Relaxed surfaces of Si20Hf10NbTaAs4 (P-1)

Miller indices refer to the conventional cell with roughly a = 22.6 Å, b = 7.2 Å, c = 7.2 Å, alpha = 90.0°, beta = 90.4°, gamma = 90.0°. A slab's termination, or an adsorbate's site, needn't be the most stable one. Unless it was free, the lattice is the bulk crystal's, which may come from another functional.

A (100) slab (8 As, 20 Hf, 2 Nb, 40 Si and 2 Ta atoms), relaxed in r2SCAN:
72
Lattice="7.2382 0 0 0 7.2234 0 0 0 35.8935" pbc="T T F"
As 2.46 2.715 7.569
As 6.259 2.715 7.569
As 2.46 6.31 7.569
As 6.259 6.31 7.569
Hf 4.358 0.901 8.47
Hf 4.358 4.513 8.488
Nb 0.74 0.901 8.589
Ta 0.739 4.513 8.589
Si 2.549 0.901 10.579
Si 6.167 0.901 10.579
Si 0.739 2.706 10.589
Si 4.359 2.704 10.576
Si 2.546 4.513 10.583
Si 6.17 4.513 10.584
Si 0.739 6.319 10.59
Si 4.359 6.321 10.575
Hf 2.551 2.706 12.712
Hf 6.164 2.706 12.713
Hf 2.552 6.319 12.712
Hf 6.163 6.319 12.713
Si 0.738 0.901 13.467
Si 4.357 0.901 13.479
Si 0.738 4.513 13.468
Si 4.357 4.513 13.476
Si 2.545 0.901 15.031
Si 6.17 0.901 15.03
Si 2.546 4.513 15.03
Si 6.169 4.513 15.03
Hf 0.738 2.707 15.828
Hf 4.357 2.707 15.827
Hf 0.738 6.319 15.828
Hf 4.357 6.319 15.827
Si 0.738 0.901 17.945
Si 4.358 0.901 17.944
Si 2.547 2.707 17.949
Si 6.167 2.707 17.948
Si 0.738 4.513 17.945
Si 4.358 4.513 17.944
Si 2.547 6.319 17.949
Si 6.167 6.319 17.948
Hf 2.548 0.901 20.067
Hf 6.167 0.901 20.066
Hf 2.548 4.513 20.067
Hf 6.167 4.513 20.066
Si 0.737 2.707 20.864
Si 4.359 2.707 20.863
Si 0.736 6.319 20.863
Si 4.36 6.319 20.862
Si 2.548 2.707 22.417
Si 6.167 2.707 22.426
Si 2.548 6.319 22.414
Si 6.167 6.319 22.427
Hf 0.742 0.9 23.181
Hf 4.354 0.901 23.181
Hf 0.742 4.514 23.181
Hf 4.354 4.514 23.182
Si 2.547 0.899 25.318
Si 6.166 0.901 25.304
Si 0.736 2.707 25.31
Si 4.36 2.707 25.311
Si 2.547 4.516 25.318
Si 6.166 4.514 25.305
Si 0.739 6.319 25.314
Si 4.357 6.319 25.314
Ta 6.166 2.707 27.304
Nb 6.166 6.319 27.305
Hf 2.547 2.707 27.405
Hf 2.547 6.319 27.424
As 0.646 0.91 28.324
As 4.445 0.91 28.325
As 0.646 4.505 28.325
As 4.445 4.505 28.325

A (100) slab with H added as an adsorbate (8 As, 1 H, 20 Hf, 2 Nb, 40 Si and 2 Ta atoms), relaxed in r2SCAN with the first 56 atoms held:
73
Lattice="0 7.2234 0 -7.2382 0 0 0 0 35.8935" pbc="T T F"
As -4.778 2.715 6.319
As -0.979 2.715 6.319
As -4.778 6.31 6.319
As -0.979 6.31 6.319
Hf -2.88 0.901 7.22
Hf -2.88 4.513 7.238
Nb -6.499 0.901 7.339
Ta -6.499 4.513 7.339
Si -4.689 0.901 9.329
Si -1.072 0.901 9.329
Si -6.499 2.706 9.339
Si -2.88 2.704 9.326
Si -4.693 4.513 9.333
Si -1.068 4.513 9.334
Si -6.499 6.319 9.34
Si -2.88 6.321 9.325
Hf -4.687 2.706 11.462
Hf -1.075 2.706 11.463
Hf -4.687 6.319 11.462
Hf -1.075 6.319 11.463
Si -6.5 0.901 12.217
Si -2.881 0.901 12.229
Si -6.5 4.513 12.218
Si -2.881 4.513 12.226
Si -4.693 0.901 13.781
Si -1.069 0.901 13.78
Si -4.692 4.513 13.78
Si -1.07 4.513 13.78
Hf -6.5 2.707 14.578
Hf -2.881 2.707 14.577
Hf -6.5 6.319 14.578
Hf -2.881 6.319 14.577
Si -6.5 0.901 16.695
Si -2.88 0.901 16.694
Si -4.691 2.707 16.699
Si -1.071 2.707 16.698
Si -6.5 4.513 16.695
Si -2.88 4.513 16.694
Si -4.691 6.319 16.699
Si -1.071 6.319 16.698
Hf -4.69 0.901 18.817
Hf -1.071 0.901 18.816
Hf -4.69 4.513 18.817
Hf -1.071 4.513 18.816
Si -6.501 2.707 19.614
Si -2.879 2.707 19.613
Si -6.502 6.319 19.613
Si -2.878 6.319 19.612
Si -4.69 2.707 21.167
Si -1.071 2.707 21.176
Si -4.69 6.319 21.164
Si -1.071 6.319 21.177
Hf -6.496 0.9 21.931
Hf -2.884 0.901 21.931
Hf -6.496 4.514 21.931
Hf -2.884 4.514 21.932
Si -1.078 0.901 24.049
Si -4.693 0.9 24.069
Si -6.504 2.71 24.06
Si -2.882 2.704 24.054
Si -4.696 4.515 24.061
Si -1.07 4.513 24.052
Si -6.502 6.315 24.06
Si -2.884 6.322 24.057
Ta -1.095 2.733 26.05
Nb -1.093 6.295 26.054
Hf -4.665 2.729 26.15
Hf -4.666 6.298 26.159
As -6.576 0.911 27.086
As -2.769 0.911 27.093
As -6.591 4.506 27.085
As -2.799 4.506 27.103
H -6.771 0.903 28.582

A (100) slab with OH added as an adsorbate (8 As, 1 H, 20 Hf, 2 Nb, 1 O, 40 Si and 2 Ta atoms), relaxed in r2SCAN with the first 56 atoms held:
74
Lattice="0 7.2234 0 -7.2382 0 0 0 0 35.8935" pbc="T T F"
As -4.778 2.715 6.319
As -0.979 2.715 6.319
As -4.778 6.31 6.319
As -0.979 6.31 6.319
Hf -2.88 0.901 7.22
Hf -2.88 4.513 7.238
Nb -6.499 0.901 7.339
Ta -6.499 4.513 7.339
Si -4.689 0.901 9.329
Si -1.072 0.901 9.329
Si -6.499 2.706 9.339
Si -2.88 2.704 9.326
Si -4.693 4.513 9.333
Si -1.068 4.513 9.334
Si -6.499 6.319 9.34
Si -2.88 6.321 9.325
Hf -4.687 2.706 11.462
Hf -1.075 2.706 11.463
Hf -4.687 6.319 11.462
Hf -1.075 6.319 11.463
Si -6.5 0.901 12.217
Si -2.881 0.901 12.229
Si -6.5 4.513 12.218
Si -2.881 4.513 12.226
Si -4.693 0.901 13.781
Si -1.069 0.901 13.78
Si -4.692 4.513 13.78
Si -1.07 4.513 13.78
Hf -6.5 2.707 14.578
Hf -2.881 2.707 14.577
Hf -6.5 6.319 14.578
Hf -2.881 6.319 14.577
Si -6.5 0.901 16.695
Si -2.88 0.901 16.694
Si -4.691 2.707 16.699
Si -1.071 2.707 16.698
Si -6.5 4.513 16.695
Si -2.88 4.513 16.694
Si -4.691 6.319 16.699
Si -1.071 6.319 16.698
Hf -4.69 0.901 18.817
Hf -1.071 0.901 18.816
Hf -4.69 4.513 18.817
Hf -1.071 4.513 18.816
Si -6.501 2.707 19.614
Si -2.879 2.707 19.613
Si -6.502 6.319 19.613
Si -2.878 6.319 19.612
Si -4.69 2.707 21.167
Si -1.071 2.707 21.176
Si -4.69 6.319 21.164
Si -1.071 6.319 21.177
Hf -6.496 0.9 21.931
Hf -2.884 0.901 21.931
Hf -6.496 4.514 21.931
Hf -2.884 4.514 21.932
Si -1.086 0.898 24.017
Si -6.495 2.706 24.046
Si -4.678 0.9 24.063
Si -2.87 2.719 24.102
Si -4.698 4.516 24.061
Si -1.069 4.514 24.075
Si -6.495 6.322 24.051
Si -2.871 6.309 24.103
Ta -1.006 2.633 26.041
Nb -1.007 6.389 26.047
Hf -4.76 2.722 26.182
Hf -4.754 6.311 26.189
As -2.84 0.912 27.044
As -6.543 0.907 27.107
As -6.676 4.506 27.229
O -3.992 4.51 27.319
As -1.766 4.489 27.745
H -4.4 4.51 28.196

A (100) slab with OH added as an adsorbate (8 As, 1 H, 20 Hf, 2 Nb, 1 O, 40 Si and 2 Ta atoms), relaxed in r2SCAN with the first 56 atoms held:
74
Lattice="0 7.2234 0 -7.2382 0 0 0 0 35.8935" pbc="T T F"
As -4.778 2.715 6.319
As -0.979 2.715 6.319
As -4.778 6.31 6.319
As -0.979 6.31 6.319
Hf -2.88 0.901 7.22
Hf -2.88 4.513 7.238
Nb -6.499 0.901 7.339
Ta -6.499 4.513 7.339
Si -4.689 0.901 9.329
Si -1.072 0.901 9.329
Si -6.499 2.706 9.339
Si -2.88 2.704 9.326
Si -4.693 4.513 9.333
Si -1.068 4.513 9.334
Si -6.499 6.319 9.34
Si -2.88 6.321 9.325
Hf -4.687 2.706 11.462
Hf -1.075 2.706 11.463
Hf -4.687 6.319 11.462
Hf -1.075 6.319 11.463
Si -6.5 0.901 12.217
Si -2.881 0.901 12.229
Si -6.5 4.513 12.218
Si -2.881 4.513 12.226
Si -4.693 0.901 13.781
Si -1.069 0.901 13.78
Si -4.692 4.513 13.78
Si -1.07 4.513 13.78
Hf -6.5 2.707 14.578
Hf -2.881 2.707 14.577
Hf -6.5 6.319 14.578
Hf -2.881 6.319 14.577
Si -6.5 0.901 16.695
Si -2.88 0.901 16.694
Si -4.691 2.707 16.699
Si -1.071 2.707 16.698
Si -6.5 4.513 16.695
Si -2.88 4.513 16.694
Si -4.691 6.319 16.699
Si -1.071 6.319 16.698
Hf -4.69 0.901 18.817
Hf -1.071 0.901 18.816
Hf -4.69 4.513 18.817
Hf -1.071 4.513 18.816
Si -6.501 2.707 19.614
Si -2.879 2.707 19.613
Si -6.502 6.319 19.613
Si -2.878 6.319 19.612
Si -4.69 2.707 21.167
Si -1.071 2.707 21.176
Si -4.69 6.319 21.164
Si -1.071 6.319 21.177
Hf -6.496 0.9 21.931
Hf -2.884 0.901 21.931
Hf -6.496 4.514 21.931
Hf -2.884 4.514 21.932
Si -1.071 0.891 24.025
Si -6.496 2.708 24.034
Si -2.882 2.707 24.034
Si -1.07 4.525 24.024
Si -4.689 0.884 24.083
Si -4.691 4.528 24.079
Si -6.484 6.318 24.081
Si -2.901 6.32 24.088
Ta -1.068 2.709 25.997
Nb -1.069 6.322 26.031
Hf -4.685 2.708 26.133
Hf -4.679 6.325 26.567
As -6.645 0.974 27.04
As -6.642 4.447 27.038
As -2.725 0.978 27.071
As -2.726 4.442 27.051
O -4.709 6.298 28.52
H -4.104 6.66 29.169

A (100) slab (8 As, 20 Hf, 2 Nb, 40 Si and 2 Ta atoms), relaxed in r2SCAN with the first 56 atoms held:
72
Lattice="0 7.2234 0 -7.2382 0 0 0 0 35.8935" pbc="T T F"
As -4.778 2.715 6.319
As -0.979 2.715 6.319
As -4.778 6.31 6.319
As -0.979 6.31 6.319
Hf -2.88 0.901 7.22
Hf -2.88 4.513 7.238
Nb -6.499 0.901 7.339
Ta -6.499 4.513 7.339
Si -4.689 0.901 9.329
Si -1.072 0.901 9.329
Si -6.499 2.706 9.339
Si -2.88 2.704 9.326
Si -4.693 4.513 9.333
Si -1.068 4.513 9.334
Si -6.499 6.319 9.34
Si -2.88 6.321 9.325
Hf -4.687 2.706 11.462
Hf -1.075 2.706 11.463
Hf -4.687 6.319 11.462
Hf -1.075 6.319 11.463
Si -6.5 0.901 12.217
Si -2.881 0.901 12.229
Si -6.5 4.513 12.218
Si -2.881 4.513 12.226
Si -4.693 0.901 13.781
Si -1.069 0.901 13.78
Si -4.692 4.513 13.78
Si -1.07 4.513 13.78
Hf -6.5 2.707 14.578
Hf -2.881 2.707 14.577
Hf -6.5 6.319 14.578
Hf -2.881 6.319 14.577
Si -6.5 0.901 16.695
Si -2.88 0.901 16.694
Si -4.691 2.707 16.699
Si -1.071 2.707 16.698
Si -6.5 4.513 16.695
Si -2.88 4.513 16.694
Si -4.691 6.319 16.699
Si -1.071 6.319 16.698
Hf -4.69 0.901 18.817
Hf -1.071 0.901 18.816
Hf -4.69 4.513 18.817
Hf -1.071 4.513 18.816
Si -6.501 2.707 19.614
Si -2.879 2.707 19.613
Si -6.502 6.319 19.613
Si -2.878 6.319 19.612
Si -4.69 2.707 21.167
Si -1.071 2.707 21.176
Si -4.69 6.319 21.164
Si -1.071 6.319 21.177
Hf -6.496 0.9 21.931
Hf -2.884 0.901 21.931
Hf -6.496 4.514 21.931
Hf -2.884 4.514 21.932
Si -4.697 0.9 24.027
Si -1.095 0.898 24.02
Si -6.501 2.708 24.038
Si -6.502 6.321 24.041
Si -2.871 2.714 24.103
Si -4.685 4.516 24.125
Si -1.068 4.513 24.081
Si -2.874 6.314 24.104
Ta -0.992 2.64 26.039
Nb -0.994 6.384 26.043
Hf -4.776 2.569 26.135
Hf -4.769 6.468 26.144
As -2.845 0.911 27.083
As -6.543 4.511 27.132
As -6.611 0.908 27.172
As -1.658 4.483 27.838
